Relaxed structures from a DFT study of In on Si's site at the single Shockley stacking fault (4,2) on (0001) in SiC (P63mc)

They can include metastable forms and reference structures, such as a clean host or a free molecule. Learned potentials proposed many of the starting structures, and made any amorphous part.

A guest at one site (C144InSi143, charge -1), relaxed in r2SCAN:
288
Lattice="9.2357 -5.3322 0 0 10.6644 0 -1.5393 -0.8887 30.214" pbc="T T T"
Si 4.618 -2.666 0.001
Si 7.696 -2.667 0.001
Si 0 0 0.001
Si 3.078 0 0.001
Si 6.157 0 0.001
Si 1.539 2.666 0.001
Si 4.618 2.666 0.001
Si 7.696 2.666 0.001
Si 0 5.332 0.001
Si 3.078 5.332 0.001
Si 6.157 5.332 0.001
Si 1.539 7.998 0.001
C 4.618 -2.667 1.892
C 7.696 -2.666 1.893
C 0 0 1.893
C 3.078 0 1.893
C 6.157 0 1.892
C 1.539 2.666 1.893
C 4.618 2.666 1.892
C 7.696 2.666 1.893
C 0 5.332 1.892
C 3.078 5.332 1.892
C 6.157 5.332 1.893
C 1.539 7.998 1.893
Si 6.157 -3.555 2.519
Si 1.539 -0.889 2.519
Si 4.618 -0.889 2.518
Si 7.696 -0.889 2.518
Si 0 1.777 2.519
Si 3.078 1.777 2.519
Si 6.157 1.777 2.518
Si 1.539 4.443 2.518
Si 4.618 4.443 2.518
Si 7.696 4.443 2.519
Si 0 7.109 2.519
Si 3.079 7.109 2.518
C 6.157 -3.555 4.403
C 1.539 -0.889 4.403
C 4.618 -0.889 4.402
C 7.697 -0.889 4.402
C 0 1.777 4.403
C 3.078 1.777 4.403
C 6.157 1.777 4.402
C 1.539 4.444 4.402
C 4.618 4.443 4.402
C 7.696 4.443 4.403
C 0 7.11 4.403
C 3.079 7.109 4.402
Si 7.697 -4.444 5.033
Si 3.079 -1.778 5.033
Si 6.158 -1.777 5.032
Si 1.539 0.888 5.033
Si 4.618 0.888 5.032
Si 7.696 0.889 5.032
Si 0 3.555 5.033
Si 3.078 3.555 5.032
Si 6.157 3.554 5.033
Si 1.54 6.221 5.032
Si 4.618 6.22 5.032
Si 0 8.887 5.033
C 7.697 -4.444 6.914
C 3.08 -1.778 6.914
C 6.159 -1.777 6.912
C 1.539 0.888 6.914
C 4.618 0.887 6.912
C 7.695 0.889 6.912
C 0 3.556 6.914
C 3.077 3.555 6.912
C 6.156 3.554 6.914
C 1.541 6.222 6.912
C 4.618 6.219 6.912
C 0 8.887 6.914
Si 4.622 -2.668 7.547
Si 4.614 2.664 7.547
Si 0 5.336 7.547
Si 7.697 -2.666 7.551
Si 0 0 7.553
Si 3.078 0 7.551
Si 6.157 0 7.552
Si 1.539 2.666 7.551
Si 7.696 2.666 7.551
Si 3.079 5.332 7.552
Si 6.157 5.332 7.551
Si 1.539 7.998 7.551
C 4.627 -2.671 9.43
C 7.698 -2.666 9.436
C 0 0 9.44
C 3.078 -0.002 9.436
C 6.157 0 9.44
C 1.537 2.666 9.436
C 4.609 2.661 9.43
C 7.695 2.668 9.436
C 0 5.342 9.43
C 3.078 5.332 9.44
C 6.158 5.33 9.436
C 1.541 8 9.436
Si 7.697 -4.444 10.075
Si 3.09 -1.784 10.057
Si 6.161 -1.779 10.071
Si 1.538 0.888 10.075
Si 4.614 0.886 10.071
Si 7.696 0.893 10.071
Si 6.146 3.548 10.057
Si 0 3.568 10.057
Si 3.074 3.553 10.071
Si 1.54 6.225 10.071
Si 4.621 6.218 10.071
Si 0 8.888 10.075
C 3.102 -1.791 11.921
C 6.133 3.541 11.921
C 0 3.582 11.921
C 7.699 -4.445 11.955
C 6.165 -1.779 11.953
C 1.537 0.887 11.955
C 4.612 0.883 11.953
C 7.694 0.896 11.953
C 3.07 3.553 11.953
C 1.541 6.229 11.953
C 4.623 6.215 11.953
C 0 8.89 11.955
Si 6.164 -3.559 12.59
Si 1.571 -0.907 12.571
Si 4.625 -0.896 12.585
Si 7.699 -0.879 12.585
Si 0 1.814 12.571
Si 3.072 1.773 12.59
Si 6.147 1.775 12.585
Si 4.611 4.436 12.585
Si 7.664 4.425 12.571
Si 1.536 4.453 12.585
Si 0 7.117 12.59
Si 3.089 7.107 12.585
C 1.73 -0.999 14.395
C 0 1.998 14.395
C 7.505 4.333 14.395
C 6.166 -3.56 14.476
C 4.653 -0.9 14.474
C 7.688 -0.853 14.474
C 3.069 1.772 14.476
C 6.13 1.752 14.474
C 4.582 4.432 14.474
C 1.547 4.48 14.474
C 0 7.12 14.476
C 3.106 7.084 14.474
Si 4.629 -2.673 15.099
Si 7.698 -2.629 15.089
In 0 0 15.106
Si 3.11 -0.021 15.089
Si 6.157 0 15.099
Si 7.662 2.649 15.089
Si 1.537 2.704 15.089
Si 4.606 2.659 15.099
Si 0 5.346 15.099
Si 3.078 5.332 15.099
Si 6.125 5.311 15.089
Si 1.573 7.981 15.089
C 4.619 -2.667 16.995
C 7.698 -2.667 16.994
C 3.077 -0.001 16.994
C 6.157 0 16.995
C 1.538 2.665 16.994
C 4.616 2.665 16.995
C 7.696 2.668 16.994
C 0 5.334 16.995
C 3.078 5.332 16.995
C 6.158 5.331 16.994
C 1.539 8 16.994
C 0 0 17.237
Si 3.077 -1.776 17.622
Si 6.16 -1.778 17.621
Si 4.615 0.886 17.621
Si 7.695 0.892 17.621
Si 0 3.553 17.622
Si 3.075 3.554 17.621
Si 6.159 3.556 17.622
Si 1.54 6.224 17.621
Si 4.62 6.219 17.621
Si 7.692 -4.441 17.664
Si 1.543 0.891 17.664
Si 0 8.883 17.664
C 3.076 -1.776 19.527
C 6.155 -1.776 19.524
C 4.62 0.889 19.524
C 7.696 0.886 19.524
C 0 3.552 19.527
C 3.08 3.557 19.524
C 6.159 3.556 19.527
C 1.54 6.218 19.524
C 4.615 6.222 19.524
C 7.675 -4.432 19.56
C 1.56 0.901 19.56
C 0 8.863 19.56
Si 4.616 -2.665 20.142
Si 0 0 20.138
Si 6.157 0 20.142
Si 4.619 2.667 20.142
Si 0 5.33 20.142
Si 3.078 5.332 20.142
Si 7.691 -2.662 20.155
Si 3.085 0.002 20.155
Si 1.544 2.67 20.155
Si 7.695 2.66 20.155
Si 6.151 5.334 20.155
Si 1.54 7.992 20.155
C 4.619 -2.667 22.037
C 7.696 -2.661 22.046
C 0 0 22.039
C 3.083 -0.003 22.046
C 6.157 0 22.038
C 1.539 2.671 22.046
C 4.616 2.665 22.037
C 7.692 2.663 22.046
C 0 5.333 22.037
C 3.078 5.332 22.038
C 6.152 5.33 22.046
C 1.544 7.995 22.046
Si 6.157 -3.555 22.666
Si 1.539 -0.889 22.665
Si 4.62 -0.891 22.667
Si 7.697 -0.886 22.667
Si 0 1.777 22.665
Si 3.078 1.777 22.666
Si 6.154 1.776 22.667
Si 1.539 4.446 22.667
Si 4.615 4.442 22.667
Si 7.696 4.443 22.665
Si 0 7.11 22.666
Si 3.081 7.108 22.667
C 6.157 -3.555 24.563
C 1.539 -0.889 24.563
C 4.619 -0.89 24.564
C 7.697 -0.887 24.564
C 0 1.777 24.563
C 3.078 1.777 24.563
C 6.155 1.776 24.564
C 1.539 4.445 24.564
C 4.616 4.442 24.564
C 7.696 4.443 24.563
C 0 7.11 24.563
C 3.08 7.109 24.564
Si 4.619 -2.667 25.184
Si 7.696 -2.666 25.183
Si 0 0 25.183
Si 3.079 -0.001 25.183
Si 6.157 0 25.185
Si 1.539 2.666 25.183
Si 4.617 2.665 25.184
Si 7.696 2.666 25.183
Si 0 5.333 25.184
Si 3.078 5.332 25.185
Si 6.157 5.331 25.183
Si 1.54 7.998 25.183
C 4.618 -2.667 27.074
C 7.696 -2.666 27.073
C 0 0 27.073
C 3.079 0 27.073
C 6.157 0 27.074
C 1.539 2.666 27.073
C 4.617 2.666 27.074
C 7.696 2.666 27.073
C 0 5.332 27.074
C 3.078 5.332 27.074
C 6.157 5.332 27.073
C 1.539 7.998 27.073
Si 7.696 -4.444 27.696
Si 3.078 -1.778 27.697
Si 6.157 -1.778 27.697
Si 1.539 0.888 27.696
Si 4.618 0.888 27.697
Si 7.696 0.889 27.697
Si 0 3.555 27.697
Si 3.078 3.554 27.697
Si 6.157 3.554 27.697
Si 1.539 6.221 27.697
Si 4.618 6.22 27.697
Si 0 8.887 27.696
C 7.696 -4.444 29.584
C 3.078 -1.778 29.585
C 6.157 -1.778 29.585
C 1.539 0.888 29.584
C 4.618 0.888 29.585
C 7.696 0.889 29.585
C 0 3.554 29.585
C 3.078 3.554 29.585
C 6.157 3.555 29.585
C 1.539 6.221 29.585
C 4.618 6.22 29.585
C 0 8.887 29.584

A guest at one site (C144InSi143, charge -1), relaxed in r2SCAN:
288
Lattice="9.2357 -5.3322 0 0 10.6644 0 -1.5393 -0.8887 30.214" pbc="T T T"
Si 4.618 -2.667 0.003
Si 7.697 -2.667 0.003
Si 0.001 -0.001 0.003
Si 3.079 -0.001 0.003
Si 6.158 -0.001 0.003
Si 1.54 2.665 0.003
Si 4.619 2.665 0.003
Si 7.697 2.665 0.003
Si 0.001 5.331 0.003
Si 3.079 5.331 0.003
Si 6.158 5.331 0.003
Si 1.54 7.997 0.003
C 4.618 -2.667 1.896
C 7.697 -2.667 1.896
C 0.001 -0.001 1.896
C 3.079 -0.001 1.896
C 6.158 -0.001 1.896
C 1.54 2.665 1.896
C 4.619 2.665 1.896
C 7.697 2.665 1.896
C 0.001 5.331 1.896
C 3.079 5.331 1.896
C 6.158 5.331 1.896
C 1.54 7.998 1.896
Si 6.158 -3.556 2.52
Si 1.54 -0.889 2.52
Si 4.618 -0.889 2.52
Si 7.697 -0.889 2.52
Si 0.001 1.777 2.52
Si 3.079 1.777 2.52
Si 6.158 1.777 2.52
Si 1.54 4.443 2.52
Si 4.618 4.443 2.52
Si 7.697 4.443 2.52
Si 0.001 7.109 2.52
Si 3.079 7.109 2.52
C 6.158 -3.556 4.406
C 1.54 -0.889 4.406
C 4.619 -0.889 4.405
C 7.697 -0.889 4.406
C 0.001 1.777 4.406
C 3.079 1.777 4.406
C 6.158 1.777 4.406
C 1.54 4.443 4.405
C 4.618 4.443 4.406
C 7.697 4.443 4.406
C 0.001 7.109 4.406
C 3.079 7.109 4.406
Si 7.697 -4.444 5.034
Si 3.079 -1.778 5.034
Si 6.158 -1.778 5.034
Si 1.54 0.888 5.034
Si 4.618 0.888 5.034
Si 7.697 0.888 5.034
Si 0.001 3.554 5.034
Si 3.079 3.554 5.034
Si 6.158 3.554 5.034
Si 1.54 6.22 5.034
Si 4.618 6.22 5.034
Si 0 8.886 5.034
C 7.697 -4.445 6.917
C 3.08 -1.778 6.917
C 6.158 -1.778 6.917
C 1.54 0.888 6.917
C 4.618 0.888 6.917
C 7.697 0.888 6.917
C 0.001 3.554 6.917
C 3.079 3.554 6.917
C 6.158 3.554 6.917
C 1.54 6.22 6.917
C 4.618 6.22 6.917
C 0 8.887 6.917
Si 4.618 -2.667 7.552
Si 7.698 -2.667 7.551
Si 0.001 -0.001 7.552
Si 3.079 -0.001 7.552
Si 6.158 -0.001 7.552
Si 1.54 2.665 7.552
Si 4.617 2.665 7.55
Si 7.697 2.665 7.552
Si 0 5.332 7.552
Si 3.079 5.332 7.552
Si 6.157 5.332 7.552
Si 1.54 7.999 7.551
C 4.619 -2.667 9.44
C 7.699 -2.668 9.436
C 0.001 0 9.44
C 3.079 0 9.44
C 6.158 -0.001 9.44
C 1.54 2.665 9.44
C 4.616 2.664 9.436
C 7.696 2.665 9.44
C 0.001 5.332 9.44
C 3.079 5.332 9.44
C 6.157 5.331 9.44
C 1.54 8 9.436
Si 7.697 -4.444 10.07
Si 3.079 -1.778 10.07
Si 6.162 -1.78 10.067
Si 1.54 0.888 10.072
Si 4.618 0.888 10.07
Si 7.697 0.888 10.072
Si 0.001 3.554 10.07
Si 3.079 3.554 10.07
Si 6.154 3.552 10.067
Si 1.54 6.225 10.067
Si 4.618 6.22 10.072
Si 0.001 8.887 10.07
C 7.698 -4.446 11.949
C 3.08 -1.776 11.949
C 6.166 -1.783 11.943
C 4.618 0.886 11.949
C 6.149 3.549 11.943
C 0.002 3.554 11.949
C 3.077 3.554 11.949
C 1.54 6.231 11.943
C -0.001 8.888 11.949
C 1.54 0.888 11.953
C 7.697 0.888 11.955
C 4.618 6.22 11.955
Si 6.162 -3.558 12.586
Si 1.54 -0.888 12.589
Si 4.63 -0.896 12.572
Si 7.701 -0.891 12.586
Si 0.001 1.776 12.589
Si 3.078 1.776 12.589
Si 6.154 1.774 12.586
Si 4.614 4.441 12.586
Si 7.686 4.436 12.572
Si 1.54 4.456 12.572
Si 0 7.114 12.586
Si 3.079 7.114 12.586
C 4.642 -0.903 14.437
C 7.673 4.429 14.437
C 1.54 4.47 14.437
C 6.164 -3.561 14.469
C 1.54 -0.887 14.47
C 7.705 -0.892 14.469
C 0.003 1.775 14.47
C 3.077 1.775 14.47
C 6.152 1.771 14.469
C 4.61 4.441 14.469
C -0.002 7.117 14.469
C 3.081 7.117 14.469
Si 4.629 -2.669 15.1
Si 7.704 -2.671 15.105
Si -0.031 -0.019 15.086
Si 3.11 -0.019 15.086
Si 6.165 -0.008 15.1
Si 1.54 2.702 15.086
Si 4.611 2.661 15.105
Si 7.687 2.663 15.1
Si 0.004 5.342 15.1
Si 3.076 5.342 15.1
Si 6.15 5.324 15.1
Si 1.54 8.006 15.105
C -0.19 -0.111 16.908
C 3.27 -0.111 16.908
C 1.54 2.886 16.908
C 4.647 -2.693 16.988
C 7.708 -2.673 16.992
C 6.194 -0.012 16.988
C 7.668 2.64 16.988
C 4.607 2.659 16.992
C 6.121 5.32 16.988
C -0.008 5.369 16.988
C 3.087 5.369 16.988
C 1.54 8.01 16.992
Si 7.666 -4.469 17.608
Si 3.116 -1.793 17.608
Si 6.171 -1.786 17.617
In 1.54 0.888 17.626
Si 4.649 0.863 17.608
Si 7.697 0.888 17.618
Si 6.145 3.547 17.617
Si 0.006 3.594 17.608
Si 3.073 3.594 17.608
Si 1.54 6.235 17.617
Si 4.618 6.22 17.618
Si -0.037 8.872 17.608
C 7.698 -4.45 19.518
C 3.083 -1.774 19.518
C 6.161 -1.78 19.518
C 4.617 0.883 19.518
C 7.697 0.888 19.521
C 0.006 3.556 19.518
C 3.074 3.556 19.518
C 6.155 3.552 19.518
C 1.54 6.224 19.518
C 4.618 6.22 19.521
C -0.003 8.89 19.518
C 1.54 0.888 19.757
Si 4.619 -2.665 20.139
Si 7.703 -2.67 20.133
Si 6.157 -0.002 20.139
Si 4.612 2.662 20.133
Si 7.696 2.667 20.139
Si 0.002 5.331 20.139
Si 3.077 5.331 20.139
Si 6.159 5.33 20.139
Si 1.54 8.005 20.133
Si -0.002 -0.002 20.185
Si 3.082 -0.002 20.185
Si 1.54 2.669 20.185
C 4.622 -2.667 22.037
C 7.7 -2.668 22.033
C 6.16 -0.004 22.037
C 4.616 2.664 22.033
C 7.693 2.665 22.037
C 0.002 5.335 22.037
C 3.078 5.335 22.037
C 6.155 5.328 22.037
C 1.54 8.001 22.033
C -0.019 -0.012 22.075
C 3.099 -0.012 22.075
C 1.54 2.688 22.075
Si 6.16 -3.558 22.66
Si 1.54 -0.889 22.673
Si 4.628 -0.895 22.679
Si 7.7 -0.89 22.66
Si 0.001 1.777 22.673
Si 3.079 1.777 22.673
Si 6.156 1.774 22.66
Si 4.615 4.442 22.66
Si 7.688 4.437 22.679
Si 1.54 4.454 22.679
Si 0 7.112 22.66
Si 3.08 7.112 22.66
C 6.159 -3.557 24.562
C 1.54 -0.891 24.571
C 4.626 -0.894 24.575
C 7.699 -0.89 24.562
C 0 1.777 24.571
C 3.08 1.777 24.571
C 6.156 1.775 24.562
C 4.616 4.443 24.562
C 7.69 4.439 24.575
C 1.54 4.451 24.575
C 0 7.111 24.562
C 3.08 7.111 24.562
Si 4.621 -2.669 25.185
Si 7.697 -2.667 25.184
Si -0.002 -0.002 25.185
Si 3.082 -0.002 25.185
Si 6.161 -0.002 25.185
Si 1.54 2.668 25.185
Si 4.619 2.665 25.184
Si 7.695 2.663 25.185
Si 0 5.335 25.185
Si 3.08 5.335 25.185
Si 6.155 5.33 25.185
Si 1.54 7.997 25.184
C 4.619 -2.668 27.077
C 7.696 -2.666 27.076
C 0 -0.001 27.077
C 3.08 -0.001 27.077
C 6.159 0 27.077
C 1.54 2.666 27.077
C 4.619 2.666 27.076
C 7.697 2.664 27.077
C -0.001 5.333 27.077
C 3.08 5.333 27.077
C 6.156 5.332 27.077
C 1.54 7.997 27.076
Si 7.696 -4.444 27.698
Si 3.079 -1.779 27.698
Si 6.158 -1.778 27.699
Si 1.54 0.888 27.698
Si 4.619 0.888 27.698
Si 7.697 0.888 27.701
Si 0 3.554 27.698
Si 3.08 3.554 27.698
Si 6.158 3.554 27.699
Si 1.54 6.22 27.699
Si 4.618 6.22 27.701
Si 0 8.886 27.698
C 7.697 -4.444 29.588
C 3.079 -1.778 29.588
C 6.158 -1.778 29.588
C 1.54 0.888 29.588
C 4.619 0.888 29.588
C 7.697 0.888 29.59
C 0 3.554 29.588
C 3.079 3.554 29.588
C 6.158 3.554 29.588
C 1.54 6.22 29.588
C 4.619 6.22 29.59
C 0.001 8.886 29.588

A guest at one site (C144InSi143, charge -1), relaxed in r2SCAN:
288
Lattice="9.2357 -5.3322 0 0 10.6644 0 -1.5393 -0.8887 30.214" pbc="T T T"
Si 4.618 -2.666 -0.001
Si 7.697 -2.666 -0.001
Si 0 0 0
Si 3.078 0 0
Si 6.157 0 0
Si 1.539 2.666 0
Si 4.618 2.666 0
Si 7.696 2.666 -0.001
Si 0 5.332 -0.001
Si 3.079 5.332 0
Si 6.157 5.332 -0.001
Si 1.539 7.998 -0.001
C 4.618 -2.666 1.888
C 7.697 -2.666 1.888
C 0 0 1.89
C 3.079 0 1.89
C 6.157 0 1.889
C 1.54 2.666 1.89
C 4.618 2.666 1.89
C 7.696 2.666 1.888
C 0 5.331 1.888
C 3.079 5.332 1.889
C 6.157 5.331 1.888
C 1.54 7.999 1.888
Si 6.157 -3.555 2.514
Si 1.539 -0.889 2.518
Si 4.618 -0.889 2.518
Si 7.697 -0.889 2.517
Si 0 1.777 2.518
Si 3.079 1.777 2.519
Si 6.157 1.777 2.518
Si 1.539 4.443 2.518
Si 4.618 4.443 2.518
Si 7.696 4.443 2.517
Si 0 7.109 2.514
Si 3.079 7.11 2.517
C 6.157 -3.555 4.393
C 1.539 -0.889 4.4
C 4.618 -0.889 4.4
C 7.697 -0.89 4.398
C 0 1.777 4.4
C 3.079 1.777 4.401
C 6.157 1.777 4.4
C 1.539 4.443 4.4
C 4.618 4.443 4.4
C 7.695 4.443 4.398
C 0 7.109 4.393
C 3.079 7.11 4.398
Si 7.694 -4.443 5.028
Si 3.079 -1.777 5.033
Si 6.158 -1.78 5.028
Si 1.539 0.888 5.034
Si 4.618 0.888 5.034
Si 7.699 0.889 5.028
Si 0.001 3.554 5.033
Si 3.079 3.555 5.034
Si 6.157 3.554 5.033
Si 1.538 6.223 5.028
Si 4.62 6.223 5.028
Si -0.001 8.884 5.028
C 7.691 -4.444 6.905
C 3.079 -1.777 6.913
C 6.16 -1.783 6.905
C 1.537 0.887 6.914
C 4.62 0.887 6.914
C 7.702 0.889 6.905
C 0.001 3.554 6.913
C 3.079 3.557 6.914
C 6.156 3.554 6.913
C 1.536 6.225 6.905
C 4.621 6.225 6.905
C -0.003 8.882 6.905
Si 4.619 -2.663 7.55
Si 7.698 -2.669 7.55
Si -0.011 -0.007 7.538
Si 6.168 -0.007 7.538
Si 7.695 2.663 7.55
Si 0.003 5.332 7.55
Si 3.079 5.345 7.538
Si 6.154 5.332 7.55
Si 1.538 8.001 7.55
Si 3.079 0 7.556
Si 1.54 2.665 7.556
Si 4.617 2.665 7.556
C 4.621 -2.658 9.438
C 7.702 -2.673 9.438
C -0.025 -0.015 9.407
C 3.079 0.003 9.442
C 6.182 -0.015 9.407
C 1.542 2.664 9.442
C 4.615 2.664 9.442
C 7.691 2.659 9.438
C 0.009 5.331 9.438
C 6.148 5.331 9.438
C 3.079 5.361 9.407
C 1.536 8.006 9.438
Si 7.689 -4.452 10.07
Si 3.078 -1.77 10.073
Si 6.167 -1.78 10.07
Si 1.507 0.87 10.056
Si 4.65 0.87 10.056
Si 7.704 0.881 10.07
Si 0.007 3.551 10.073
Si 3.078 3.592 10.056
Si 6.15 3.551 10.073
Si 1.542 6.231 10.07
Si 4.615 6.231 10.07
Si -0.011 8.884 10.07
C 1.349 0.778 11.879
C 4.808 0.778 11.879
C 3.078 3.775 11.879
C 7.661 -4.455 11.958
C 3.078 -1.767 11.958
C 6.184 -1.803 11.958
C 7.732 0.878 11.958
C 0.009 3.549 11.958
C 6.148 3.549 11.958
C 1.531 6.257 11.958
C 4.626 6.257 11.958
C -0.027 8.861 11.958
Si 6.157 -3.555 12.584
Si 1.506 -0.906 12.573
Si 4.651 -0.906 12.573
Si 7.708 -0.896 12.583
Si -0.031 1.757 12.573
In 3.078 1.777 12.593
Si 6.188 1.757 12.573
Si 7.685 4.437 12.583
Si 1.541 4.48 12.573
Si 4.616 4.48 12.573
Si 0 7.109 12.584
Si 3.078 7.123 12.583
C 6.157 -3.555 14.482
C 1.54 -0.888 14.479
C 4.617 -0.888 14.479
C 7.697 -0.89 14.479
C 0.001 1.777 14.479
C 6.156 1.777 14.479
C 1.54 4.442 14.479
C 4.617 4.442 14.479
C 7.695 4.443 14.479
C 0 7.109 14.482
C 3.078 7.111 14.479
C 3.078 1.777 14.723
Si 4.617 -2.664 15.102
Si 7.699 -2.667 15.102
Si 0.002 0.001 15.1
Si 3.078 -0.003 15.144
Si 6.155 0.001 15.1
Si 1.537 2.667 15.144
Si 4.62 2.667 15.144
Si 7.694 2.665 15.102
Si 0.002 5.33 15.102
Si 3.078 5.33 15.1
Si 6.155 5.33 15.102
Si 1.54 8.001 15.102
C 4.617 -2.669 17
C 7.694 -2.664 17
C 0.001 0 16.999
C 3.078 -0.023 17.037
C 6.156 0 16.999
C 1.519 2.677 17.037
C 4.638 2.677 17.037
C 7.698 2.668 17
C -0.003 5.332 17
C 3.078 5.331 16.999
C 6.16 5.332 17
C 1.54 7.995 17
Si 7.697 -4.441 17.624
Si 3.078 -1.788 17.642
Si 6.154 -1.778 17.624
Si 1.539 0.888 17.634
Si 4.618 0.888 17.634
Si 7.695 0.891 17.624
Si -0.009 3.56 17.642
Si 3.078 3.555 17.634
Si 6.166 3.56 17.642
Si 1.538 6.218 17.624
Si 4.619 6.219 17.624
Si 0.002 8.887 17.624
C 7.697 -4.442 19.525
C 3.078 -1.786 19.537
C 6.155 -1.778 19.525
C 1.538 0.888 19.533
C 4.619 0.888 19.533
C 7.695 0.89 19.525
C -0.008 3.559 19.537
C 3.078 3.556 19.533
C 6.164 3.559 19.537
C 1.538 6.219 19.525
C 4.619 6.219 19.525
C 0.002 8.887 19.525
Si 4.618 -2.669 20.148
Si 7.693 -2.665 20.148
Si 0 0 20.146
Si 3.078 -0.003 20.147
Si 6.157 0 20.146
Si 1.537 2.667 20.147
Si 4.62 2.667 20.147
Si 7.699 2.667 20.148
Si -0.003 5.334 20.148
Si 3.078 5.332 20.146
Si 6.159 5.334 20.148
Si 1.538 7.995 20.148
C 4.619 -2.667 22.039
C 7.695 -2.667 22.039
C -0.001 -0.001 22.037
C 3.078 -0.001 22.038
C 6.158 -0.001 22.038
C 1.538 2.666 22.038
C 4.618 2.666 22.038
C 7.698 2.665 22.039
C 0 5.334 22.039
C 3.078 5.333 22.038
C 6.157 5.334 22.039
C 1.538 7.997 22.039
Si 6.157 -3.555 22.668
Si 1.539 -0.889 22.665
Si 4.618 -0.889 22.665
Si 7.696 -0.889 22.665
Si -0.001 1.777 22.665
Si 3.078 1.777 22.664
Si 6.157 1.777 22.665
Si 1.539 4.444 22.665
Si 4.618 4.444 22.665
Si 7.696 4.443 22.665
Si 0 7.109 22.668
Si 3.078 7.11 22.665
C 6.157 -3.555 24.562
C 1.539 -0.889 24.56
C 4.618 -0.889 24.56
C 7.696 -0.889 24.56
C 0 1.777 24.56
C 3.078 1.777 24.56
C 6.157 1.777 24.56
C 1.539 4.443 24.56
C 4.618 4.443 24.56
C 7.696 4.443 24.56
C 0 7.109 24.562
C 3.078 7.11 24.56
Si 4.618 -2.666 25.183
Si 7.696 -2.666 25.183
Si 0 0 25.182
Si 3.078 0 25.182
Si 6.157 0 25.182
Si 1.539 2.666 25.182
Si 4.618 2.666 25.182
Si 7.696 2.666 25.183
Si 0 5.332 25.183
Si 3.078 5.332 25.182
Si 6.157 5.332 25.183
Si 1.539 7.998 25.183
C 4.618 -2.666 27.07
C 7.696 -2.666 27.07
C 0 0 27.07
C 3.078 0 27.069
C 6.157 0 27.07
C 1.539 2.666 27.069
C 4.618 2.666 27.069
C 7.696 2.666 27.07
C 0 5.332 27.07
C 3.078 5.332 27.07
C 6.157 5.332 27.07
C 1.539 7.998 27.07
Si 7.696 -4.444 27.696
Si 3.078 -1.777 27.696
Si 6.157 -1.778 27.696
Si 1.539 0.888 27.696
Si 4.618 0.888 27.695
Si 7.696 0.888 27.696
Si 0 3.554 27.696
Si 3.078 3.554 27.695
Si 6.157 3.555 27.696
Si 1.539 6.221 27.696
Si 4.618 6.221 27.696
Si 0 8.887 27.696
C 7.697 -4.444 29.581
C 3.078 -1.777 29.581
C 6.157 -1.778 29.581
C 1.539 0.888 29.581
C 4.618 0.888 29.581
C 7.696 0.888 29.581
C 0 3.554 29.581
C 3.078 3.554 29.581
C 6.157 3.555 29.581
C 1.539 6.221 29.581
C 4.618 6.221 29.581
C 0 8.887 29.581
